Relaxed surfaces of LiCr4N5 (I4/m)

Miller indices refer to the conventional cell with roughly a = 6.5 Å, c = 4.1 Å. A slab's termination, or an adsorbate's site, needn't be the most stable one. Unless it was free, the lattice is the bulk crystal's, which may come from another functional.

A (001) slab (40 Cr, 10 Li and 50 N atoms), relaxed in r2SCAN:
100
Lattice="6.4536 0 0 0.2021 12.9477 0 0 0 22.567" pbc="T T F"
Li 3.323 3.338 6.994
Li 3.424 9.812 6.994
N 6.452 0.077 7.144
N 2.58 1.135 7.099
N 6.553 6.551 7.144
N 2.681 7.608 7.099
N 5.331 2.609 7.215
N 1.273 3.995 7.155
N 4.1 5.294 7.206
N 5.432 9.083 7.215
N 1.374 10.469 7.155
N 4.201 11.768 7.206
Cr 4.512 0.693 7.303
Cr 0.764 1.991 7.327
Cr 1.797 5.902 7.304
Cr 4.613 7.167 7.303
Cr 0.865 8.465 7.327
Cr 1.898 12.375 7.304
Cr 5.843 4.482 7.392
Cr 5.944 10.956 7.392
N 4.466 0.636 9.241
Cr 2.593 1.262 9.197
Cr 5.118 2.549 9.231
N 3.27 3.223 9.203
N 5.845 4.415 9.223
N 2.066 5.792 9.192
N 4.568 7.11 9.241
Cr 2.694 7.736 9.197
Cr 5.219 9.023 9.231
N 3.371 9.697 9.203
N 5.946 10.889 9.223
N 2.167 12.266 9.192
Li 6.423 0.037 9.27
N 0.699 2.021 9.258
Cr 1.418 3.862 9.25
Cr 3.951 5.15 9.258
Li 6.524 6.511 9.27
N 0.8 8.495 9.258
Cr 1.519 10.336 9.25
Cr 4.052 11.624 9.258
N 2.574 1.131 11.242
Cr 5.845 4.464 11.232
N 2.675 7.605 11.242
Cr 5.946 10.938 11.232
Cr 4.57 0.589 11.314
Cr 0.674 1.879 11.334
N 5.244 2.512 11.28
Li 3.259 3.171 11.283
N 1.274 3.831 11.287
N 3.945 5.211 11.324
Cr 1.949 5.754 11.253
N 6.537 6.408 11.283
Cr 4.671 7.063 11.314
Cr 0.775 8.353 11.334
N 5.346 8.986 11.28
Li 3.36 9.645 11.283
N 1.375 10.304 11.287
N 4.046 11.685 11.324
Cr 2.05 12.228 11.253
N 6.638 12.882 11.283
Cr 2.567 1.193 13.309
N 0.673 1.928 13.344
Cr 5.101 2.481 13.317
Cr 1.401 3.794 13.336
N 5.819 4.322 13.309
N 2.052 5.707 13.326
Li 6.549 6.306 13.297
Cr 2.668 7.667 13.309
N 0.774 8.401 13.344
Cr 5.202 8.955 13.317
Cr 1.502 10.268 13.336
N 5.92 10.796 13.309
N 2.153 12.181 13.326
Li 6.65 12.78 13.297
N 4.453 0.551 13.375
N 3.249 3.12 13.364
Cr 3.926 5.081 13.37
N 4.554 7.025 13.375
N 3.35 9.593 13.364
Cr 4.027 11.555 13.37
Cr 0.675 1.861 15.175
Cr 5.755 4.352 15.24
Cr 0.777 8.335 15.175
Cr 5.856 10.826 15.24
Cr 4.721 0.441 15.263
Cr 2.007 5.65 15.264
Cr 4.823 6.915 15.263
Cr 2.108 12.124 15.264
N 2.419 1.049 15.361
N 5.246 2.347 15.412
N 1.188 3.734 15.352
N 6.52 6.266 15.423
N 2.52 7.523 15.361
N 5.347 8.821 15.412
N 1.289 10.208 15.352
N 6.621 12.74 15.423
N 3.939 5.208 15.468
N 4.04 11.682 15.468
Li 3.196 3.005 15.573
Li 3.297 9.479 15.573

A (001) slab with H added as an adsorbate (40 Cr, 1 H, 10 Li and 50 N atoms), relaxed in r2SCAN with the first 60 atoms held:
101
Lattice="6.4536 0 0 0.2021 12.9477 0 0 0 22.567" pbc="T T F"
Li 3.323 3.338 5.744
Li 3.424 9.812 5.744
N 2.58 1.135 5.849
N 2.681 7.608 5.849
N 6.452 0.077 5.894
N 1.273 3.995 5.905
N 6.553 6.551 5.894
N 1.374 10.469 5.905
N 5.331 2.609 5.965
N 4.1 5.294 5.956
N 5.432 9.083 5.965
N 4.201 11.768 5.956
Cr 4.512 0.693 6.053
Cr 0.764 1.991 6.077
Cr 5.843 4.482 6.142
Cr 1.797 5.902 6.054
Cr 4.613 7.167 6.053
Cr 0.865 8.465 6.077
Cr 5.944 10.956 6.142
Cr 1.898 12.375 6.054
Cr 2.593 1.262 7.947
N 2.066 5.792 7.942
Cr 2.694 7.736 7.947
N 2.167 12.266 7.942
Li 6.423 0.037 8.02
N 4.466 0.636 7.991
N 0.699 2.021 8.008
Cr 5.118 2.549 7.981
N 3.27 3.223 7.953
Cr 1.418 3.862 8
N 5.845 4.415 7.973
Cr 3.951 5.15 8.008
Li 6.524 6.511 8.02
N 4.568 7.11 7.991
N 0.8 8.495 8.008
Cr 5.219 9.023 7.981
N 3.371 9.697 7.953
Cr 1.519 10.336 8
N 5.946 10.889 7.973
Cr 4.052 11.624 8.008
N 2.574 1.131 9.992
N 5.244 2.512 10.03
Li 3.259 3.171 10.033
N 1.274 3.831 10.037
Cr 5.845 4.464 9.982
Cr 1.949 5.754 10.003
N 6.537 6.408 10.033
N 2.675 7.605 9.992
N 5.346 8.986 10.03
Li 3.36 9.645 10.033
N 1.375 10.304 10.037
Cr 5.946 10.938 9.982
Cr 2.05 12.228 10.003
N 6.638 12.882 10.033
Cr 4.57 0.589 10.064
Cr 0.674 1.879 10.084
N 3.945 5.211 10.074
Cr 4.671 7.063 10.064
Cr 0.775 8.353 10.084
N 4.046 11.685 10.074
Cr 2.564 1.189 12.034
Li 0.125 6.307 12.036
Cr 2.683 7.654 12.035
Li 6.64 12.79 12.046
N 4.441 0.554 12.117
N 0.678 1.928 12.096
Cr 5.106 2.472 12.065
N 3.254 3.124 12.104
Cr 1.395 3.785 12.074
N 5.824 4.31 12.059
Cr 3.934 5.07 12.117
N 2.063 5.72 12.091
N 4.567 7.018 12.116
N 0.783 8.396 12.112
Cr 5.208 8.95 12.051
N 3.357 9.608 12.108
Cr 1.497 10.263 12.067
N 5.923 10.798 12.059
Cr 4.023 11.549 12.112
N 2.151 12.183 12.072
Cr 0.686 1.827 13.936
Cr 4.62 0.485 14.004
Cr 5.765 4.286 13.991
Cr 1.995 5.564 14.02
Cr 4.893 6.831 13.976
Cr 0.679 8.408 13.953
Cr 5.884 10.912 13.984
Cr 2.084 12.13 14.007
N 2.466 1.034 14.105
N 1.212 3.726 14.107
N 1.283 10.22 14.113
N 5.256 2.349 14.171
N 3.954 5.205 14.226
N 6.541 6.241 14.183
N 2.44 7.533 14.226
N 5.307 8.772 14.186
Li 3.335 9.676 14.215
N 4.034 11.668 14.215
N 6.607 12.737 14.157
Li 3.205 2.997 14.302
H 2.957 7.776 15.073

A (001) slab with Cl added as an adsorbate (1 Cl, 40 Cr, 10 Li and 50 N atoms, net moment 1 μB), relaxed in r2SCAN with the first 60 atoms held:
101
Lattice="6.4536 0 0 0.2021 12.9477 0 0 0 22.567" pbc="T T F"
Li 3.323 3.338 5.744
Li 3.424 9.812 5.744
N 2.58 1.135 5.849
N 2.681 7.608 5.849
N 6.452 0.077 5.894
N 1.273 3.995 5.905
N 6.553 6.551 5.894
N 1.374 10.469 5.905
N 5.331 2.609 5.965
N 4.1 5.294 5.956
N 5.432 9.083 5.965
N 4.201 11.768 5.956
Cr 4.512 0.693 6.053
Cr 0.764 1.991 6.077
Cr 5.843 4.482 6.142
Cr 1.797 5.902 6.054
Cr 4.613 7.167 6.053
Cr 0.865 8.465 6.077
Cr 5.944 10.956 6.142
Cr 1.898 12.375 6.054
Cr 2.593 1.262 7.947
N 2.066 5.792 7.942
Cr 2.694 7.736 7.947
N 2.167 12.266 7.942
Li 6.423 0.037 8.02
N 4.466 0.636 7.991
N 0.699 2.021 8.008
Cr 5.118 2.549 7.981
N 3.27 3.223 7.953
Cr 1.418 3.862 8
N 5.845 4.415 7.973
Cr 3.951 5.15 8.008
Li 6.524 6.511 8.02
N 4.568 7.11 7.991
N 0.8 8.495 8.008
Cr 5.219 9.023 7.981
N 3.371 9.697 7.953
Cr 1.519 10.336 8
N 5.946 10.889 7.973
Cr 4.052 11.624 8.008
N 2.574 1.131 9.992
N 5.244 2.512 10.03
Li 3.259 3.171 10.033
N 1.274 3.831 10.037
Cr 5.845 4.464 9.982
Cr 1.949 5.754 10.003
N 6.537 6.408 10.033
N 2.675 7.605 9.992
N 5.346 8.986 10.03
Li 3.36 9.645 10.033
N 1.375 10.304 10.037
Cr 5.946 10.938 9.982
Cr 2.05 12.228 10.003
N 6.638 12.882 10.033
Cr 4.57 0.589 10.064
Cr 0.674 1.879 10.084
N 3.945 5.211 10.074
Cr 4.671 7.063 10.064
Cr 0.775 8.353 10.084
N 4.046 11.685 10.074
Cr 2.563 1.199 12.047
Li 0.129 6.297 12.042
Li 6.643 12.78 12.048
N 4.446 0.553 12.127
N 0.671 1.928 12.098
Cr 5.109 2.477 12.059
N 3.251 3.124 12.111
Cr 1.438 3.807 12.091
N 5.824 4.314 12.062
Cr 3.916 5.082 12.105
N 2.05 5.696 12.07
N 4.56 7.012 12.127
Cr 2.656 7.639 12.066
N 0.778 8.412 12.105
Cr 5.189 8.951 12.073
N 3.354 9.59 12.118
Cr 1.5 10.268 12.055
N 5.916 10.794 12.065
Cr 4.022 11.554 12.116
N 2.151 12.184 12.074
Cr 0.684 1.851 13.926
Cr 0.816 8.437 13.948
Cr 4.698 0.458 14.02
Cr 5.763 4.3 13.992
Cr 4.895 6.817 13.99
Cr 5.834 10.862 13.993
Cr 2.097 12.137 14.013
N 2.434 1.043 14.108
N 1.202 3.716 14.067
N 2.365 7.539 14.101
N 1.281 10.207 14.104
N 5.248 2.341 14.163
N 3.978 5.229 14.202
N 6.484 6.219 14.16
N 5.371 8.768 14.151
N 4.035 11.663 14.221
N 6.613 12.718 14.176
Cr 2.024 5.615 14.251
Li 3.185 2.995 14.441
Li 3.329 9.503 14.354
Cl 1.966 5.525 16.519

A (001) slab (40 Cr, 10 Li and 50 N atoms, net moment 0.9 μB), relaxed in r2SCAN with the first 60 atoms held:
100
Lattice="6.4536 0 0 0.2021 12.9477 0 0 0 22.567" pbc="T T F"
Li 3.323 3.338 5.744
Li 3.424 9.812 5.744
N 2.58 1.135 5.849
N 2.681 7.608 5.849
N 6.452 0.077 5.894
N 1.273 3.995 5.905
N 6.553 6.551 5.894
N 1.374 10.469 5.905
N 5.331 2.609 5.965
N 4.1 5.294 5.956
N 5.432 9.083 5.965
N 4.201 11.768 5.956
Cr 4.512 0.693 6.053
Cr 0.764 1.991 6.077
Cr 5.843 4.482 6.142
Cr 1.797 5.902 6.054
Cr 4.613 7.167 6.053
Cr 0.865 8.465 6.077
Cr 5.944 10.956 6.142
Cr 1.898 12.375 6.054
Cr 2.593 1.262 7.947
N 2.066 5.792 7.942
Cr 2.694 7.736 7.947
N 2.167 12.266 7.942
Li 6.423 0.037 8.02
N 4.466 0.636 7.991
N 0.699 2.021 8.008
Cr 5.118 2.549 7.981
N 3.27 3.223 7.953
Cr 1.418 3.862 8
N 5.845 4.415 7.973
Cr 3.951 5.15 8.008
Li 6.524 6.511 8.02
N 4.568 7.11 7.991
N 0.8 8.495 8.008
Cr 5.219 9.023 7.981
N 3.371 9.697 7.953
Cr 1.519 10.336 8
N 5.946 10.889 7.973
Cr 4.052 11.624 8.008
N 2.574 1.131 9.992
N 5.244 2.512 10.03
Li 3.259 3.171 10.033
N 1.274 3.831 10.037
Cr 5.845 4.464 9.982
Cr 1.949 5.754 10.003
N 6.537 6.408 10.033
N 2.675 7.605 9.992
N 5.346 8.986 10.03
Li 3.36 9.645 10.033
N 1.375 10.304 10.037
Cr 5.946 10.938 9.982
Cr 2.05 12.228 10.003
N 6.638 12.882 10.033
Cr 4.57 0.589 10.064
Cr 0.674 1.879 10.084
N 3.945 5.211 10.074
Cr 4.671 7.063 10.064
Cr 0.775 8.353 10.084
N 4.046 11.685 10.074
Cr 2.567 1.194 12.044
Li 0.107 6.307 12.044
Cr 2.673 7.663 12.03
Li 6.646 12.783 12.046
N 4.449 0.547 12.126
N 0.673 1.925 12.096
Cr 5.102 2.473 12.059
N 3.246 3.116 12.107
Cr 1.397 3.788 12.077
N 5.816 4.312 12.062
Cr 3.93 5.08 12.12
N 2.052 5.71 12.083
N 4.566 7.015 12.138
N 0.783 8.404 12.107
Cr 5.202 8.948 12.069
N 3.362 9.589 12.111
Cr 1.497 10.271 12.059
N 5.924 10.794 12.067
Cr 4.026 11.552 12.113
N 2.152 12.176 12.074
Cr 0.677 1.839 13.929
Cr 4.693 0.457 14.021
Cr 5.745 4.299 13.995
Cr 1.988 5.62 14.016
Cr 4.897 6.835 14.018
Cr 0.842 8.465 13.951
Cr 5.83 10.866 13.994
Cr 2.103 12.14 14.013
N 2.446 1.037 14.108
N 1.198 3.73 14.099
N 2.369 7.539 14.126
N 1.295 10.207 14.118
N 5.244 2.338 14.169
N 3.934 5.219 14.226
N 6.514 6.182 14.219
N 5.383 8.779 14.151
N 4.04 11.656 14.226
N 6.62 12.725 14.183
Li 3.187 2.994 14.311
Li 3.353 9.501 14.314
